Relaxed structures: I4/mmm In(101) on P63/mmc Zr(10-11)

4 cells of In(101) on 2 of Zr(10-11), with [11-1] along [1-210]; the film is strained by +2.1% and −2.6% in the plane and +0.8% along its normal. The learned potential PET-MAD placed the film on the substrate, for up to three pairs of terminations. DFT then relaxed up to 6 Å on each side of the interface, with the rest of the substrate held and the rest of the film rigid, and the same atoms of each slab alone.

The interface (In20Zr20), relaxed in r2SCAN+rVV10:
40
Lattice="3.2363 0 0 0 11.7091 0 0 0 38.4" pbc="T T F"
Zr 3.23 1.281 7.693
Zr 1.612 7.136 7.693
Zr 3.226 4.511 8.081
Zr 1.608 10.366 8.081
Zr 1.626 2.523 9.964
Zr 0.008 8.378 9.964
Zr 1.617 5.689 10.455
Zr 3.235 11.543 10.455
Zr 0 3.852 12.487
Zr 1.618 9.707 12.487
Zr 1.618 1.148 12.897
Zr 0 7.003 12.897
Zr 1.623 5.202 14.94
Zr 3.232 11.056 14.939
Zr 0.012 2.492 15.335
Zr 1.609 8.345 15.336
Zr 1.619 0.631 17.355
Zr 0.001 6.484 17.358
Zr 1.656 3.749 17.786
Zr 3.209 9.606 17.784
In 0.065 1.856 19.826
In 1.559 7.713 19.825
In 0.059 4.963 20.161
In 1.572 10.819 20.159
In 0.42 2.055 22.803
In 1.955 4.905 22.838
In 1.19 7.907 22.8
In 2.9 10.756 22.838
In 0.79 0.329 25.56
In 2.409 3.256 25.56
In 0.79 6.184 25.56
In 2.409 9.111 25.56
In 2.43 1.319 28.2
In 0.812 4.246 28.2
In 2.43 7.173 28.2
In 0.812 10.101 28.2
In 0.831 2.309 30.905
In 2.449 5.236 30.905
In 0.831 8.163 30.905
In 2.449 11.091 30.905

The strained slab of I4/mmm In(101) alone (In20), relaxed in r2SCAN+rVV10:
20
Lattice="3.2363 0 0 0 11.7091 0 0 0 24" pbc="T T F"
In 2.418 0.999 6.683
In 0.808 3.926 6.683
In 2.431 6.854 6.681
In 0.821 9.781 6.682
In 0.783 2.103 9.434
In 2.419 5.031 9.434
In 0.802 7.958 9.433
In 2.411 10.885 9.434
In 0.785 0.289 11.997
In 2.403 3.216 11.997
In 0.785 6.143 11.997
In 2.403 9.071 11.997
In 2.425 1.278 14.638
In 0.806 4.206 14.638
In 2.425 7.133 14.638
In 0.806 10.06 14.638
In 0.826 2.268 17.342
In 2.444 5.196 17.342
In 0.826 8.123 17.342
In 2.444 11.05 17.342
